Relaxed structures: R-3m As(0001) on Pm-3m ScPd3(111)

9 cells of As(0001) on 4 of ScPd3(111), with [2-1-10] along [10-1]; the film is strained by −0.7% and −0.7% in the plane and +1.9% along its normal. The learned potential PET-MAD placed the film on the substrate, for up to three pairs of terminations. DFT then relaxed up to 6 Å on each side of the interface, with the rest of the substrate held and the rest of the film rigid, and the same atoms of each slab alone.

The interface (As72Pd72Sc24), relaxed in r2SCAN+rVV10:
168
Lattice="11.2168 0 0 -5.6084 9.714 0 0 0 40.32" pbc="T T F"
Pd -0.003 1.642 7.295
Pd 5.605 1.642 7.295
Pd -1.388 4.039 7.296
Pd 1.379 4.04 7.298
Pd 4.22 4.039 7.296
Pd 6.987 4.04 7.298
Pd -2.807 6.499 7.295
Pd 2.801 6.499 7.295
Pd -4.192 8.896 7.296
Pd -1.425 8.897 7.298
Pd 1.416 8.896 7.296
Pd 4.183 8.897 7.298
Sc 2.801 1.623 7.371
Sc 8.409 1.623 7.371
Sc -0.003 6.481 7.371
Sc 5.605 6.481 7.371
Sc -0.006 3.239 9.529
Sc 5.603 3.239 9.529
Sc -2.81 8.096 9.529
Sc 2.798 8.096 9.529
Pd 1.398 0.812 9.558
Pd 4.206 0.811 9.558
Pd 7.007 0.812 9.558
Pd 9.815 0.811 9.558
Pd 2.8 3.243 9.558
Pd 8.409 3.243 9.558
Pd -1.406 5.669 9.558
Pd 1.402 5.668 9.558
Pd 4.202 5.669 9.558
Pd 7.011 5.668 9.558
Pd -0.004 8.1 9.558
Pd 5.605 8.1 9.558
Sc 0 0 11.835
Pd 2.804 0 11.835
Sc 5.608 0 11.835
Pd 8.413 0 11.835
Pd -1.402 2.429 11.835
Pd 1.402 2.429 11.835
Pd 4.206 2.429 11.835
Pd 7.011 2.429 11.835
Sc -2.804 4.857 11.835
Pd 0 4.857 11.835
Sc 2.804 4.857 11.835
Pd 5.608 4.857 11.835
Pd -4.206 7.285 11.835
Pd -1.402 7.285 11.835
Pd 1.402 7.285 11.835
Pd 4.206 7.285 11.835
Pd 0 1.619 14.125
Sc 2.804 1.619 14.125
Pd 5.608 1.619 14.125
Sc 8.413 1.619 14.125
Pd -1.402 4.048 14.125
Pd 1.402 4.048 14.125
Pd 4.206 4.048 14.125
Pd 7.011 4.048 14.125
Pd -2.804 6.476 14.125
Sc 0 6.476 14.125
Pd 2.804 6.476 14.125
Sc 5.608 6.476 14.125
Pd -4.206 8.905 14.125
Pd -1.402 8.905 14.125
Pd 1.402 8.905 14.125
Pd 4.206 8.905 14.125
Pd 1.411 0.799 16.404
Pd 4.212 0.805 16.409
Pd 7.009 0.806 16.407
Pd 9.807 0.801 16.403
Sc 0.001 3.236 16.379
Pd 2.817 3.234 16.405
Sc 5.61 3.241 16.405
Pd 8.403 3.234 16.406
Pd -1.404 5.673 16.404
Pd 1.405 5.674 16.402
Sc -2.807 8.091 16.402
Pd 0.002 8.097 16.405
Sc 2.81 8.091 16.396
Pd 4.223 5.675 16.455
Pd 6.995 5.675 16.462
Pd 5.609 8.075 16.453
Sc -0.001 0.025 18.507
Sc -2.79 4.847 18.514
Sc 2.783 4.844 18.509
Sc 0.002 9.708 18.575
Pd 8.397 0.001 18.691
Pd 1.439 2.405 18.688
Pd 4.214 2.412 18.694
Pd 7.01 2.414 18.694
Pd 9.779 2.406 18.693
Pd -0.001 4.893 18.692
Pd -1.393 7.286 18.686
Pd 1.392 7.291 18.683
Pd -2.787 9.712 18.694
Pd 5.6 4.869 18.826
Pd 4.213 7.283 18.81
Pd 6.992 7.287 18.825
As 5.623 2.22 20.74
As 1.98 8.549 20.739
As -1.939 8.555 20.736
As 5.636 8.534 21.029
As 1.812 2.162 21.054
As 9.414 2.169 21.06
As 0 5.29 21.063
As 3.804 5.368 21.052
As 7.444 5.381 21.07
As 0.013 9.68 21.964
As 3.775 3.173 22.315
As 7.451 3.181 22.334
As -1.861 6.485 22.331
As 1.87 6.474 22.32
As -3.696 9.668 22.307
As 3.722 9.67 22.314
As 5.618 6.439 22.392
As 0.005 3.204 22.462
As -0.002 1.025 24.529
As 3.735 1.049 24.546
As 7.487 1.052 24.54
As -1.891 4.298 24.522
As 1.888 4.3 24.528
As 0 7.513 24.54
As 5.609 4.286 24.553
As -3.739 7.522 24.555
As 3.729 7.529 24.553
As 1.865 2.129 25.843
As 5.604 2.129 25.843
As 9.343 2.129 25.843
As -0.004 5.367 25.843
As 3.735 5.367 25.843
As 7.474 5.367 25.843
As -1.874 8.605 25.843
As 1.865 8.605 25.843
As 5.604 8.605 25.843
As -0.005 3.208 28.192
As 3.735 3.208 28.192
As 7.473 3.208 28.192
As -1.874 6.446 28.192
As 1.865 6.446 28.192
As 5.604 6.446 28.192
As -3.743 9.684 28.192
As -0.005 9.684 28.192
As 3.734 9.684 28.192
As -0.004 1.05 29.482
As 3.735 1.05 29.482
As 7.474 1.05 29.482
As -1.874 4.288 29.482
As 1.865 4.288 29.482
As 5.604 4.288 29.482
As -3.743 7.526 29.482
As -0.004 7.526 29.482
As 3.735 7.526 29.482
As 1.865 2.135 31.848
As 5.604 2.135 31.848
As 9.343 2.135 31.848
As -0.004 5.373 31.848
As 3.734 5.373 31.848
As 7.473 5.373 31.848
As -1.874 8.611 31.848
As 1.865 8.611 31.848
As 5.604 8.611 31.848
As -0.004 3.215 33.152
As 3.735 3.215 33.152
As 7.474 3.215 33.152
As -1.874 6.453 33.152
As 1.865 6.453 33.152
As 5.604 6.453 33.152
As -3.743 9.691 33.152
As -0.004 9.691 33.152
As 3.735 9.691 33.152

The strained slab of R-3m As(0001) alone (As72), relaxed in r2SCAN+rVV10:
72
Lattice="11.2168 0 0 -5.6084 9.714 0 0 0 25.6" pbc="T T F"
As 1.896 2.108 6.643
As 5.635 2.108 6.643
As 9.373 2.107 6.643
As 0.026 5.346 6.644
As 3.765 5.345 6.643
As 7.504 5.346 6.643
As -1.844 8.584 6.644
As 1.895 8.585 6.643
As 5.635 8.584 6.644
As 0.021 3.19 7.955
As 3.761 3.189 7.955
As 7.499 3.19 7.954
As -1.848 6.428 7.954
As 1.891 6.428 7.955
As 5.629 6.428 7.955
As -3.717 9.667 7.955
As 0.021 9.667 7.955
As 3.761 9.666 7.955
As 0.007 1.035 10.439
As 3.746 1.035 10.439
As 7.485 1.035 10.439
As -1.862 4.273 10.438
As 1.877 4.273 10.439
As 5.615 4.273 10.439
As -3.732 7.511 10.439
As 0.007 7.511 10.439
As 3.746 7.511 10.439
As 1.872 2.117 11.732
As 5.611 2.117 11.732
As 9.35 2.117 11.732
As 0.003 5.355 11.732
As 3.741 5.355 11.732
As 7.48 5.355 11.732
As -1.867 8.593 11.732
As 1.872 8.593 11.732
As 5.611 8.593 11.732
As 0.002 3.196 14.081
As 3.741 3.196 14.081
As 7.48 3.196 14.081
As -1.867 6.434 14.081
As 1.872 6.434 14.081
As 5.611 6.434 14.081
As -3.737 9.672 14.081
As 0.002 9.672 14.081
As 3.741 9.672 14.081
As 0.003 1.038 15.371
As 3.741 1.038 15.371
As 7.48 1.038 15.371
As -1.867 4.277 15.371
As 1.872 4.277 15.371
As 5.611 4.277 15.371
As -3.736 7.514 15.371
As 0.003 7.514 15.371
As 3.741 7.514 15.371
As 1.872 2.123 17.737
As 5.611 2.123 17.737
As 9.35 2.123 17.737
As 0.002 5.361 17.737
As 3.741 5.361 17.737
As 7.48 5.361 17.737
As -1.867 8.599 17.737
As 1.872 8.599 17.737
As 5.611 8.599 17.737
As 0.003 3.203 19.041
As 3.741 3.203 19.041
As 7.48 3.203 19.041
As -1.867 6.441 19.041
As 1.872 6.441 19.041
As 5.611 6.441 19.041
As -3.736 9.679 19.041
As 0.003 9.679 19.041
As 3.741 9.679 19.041
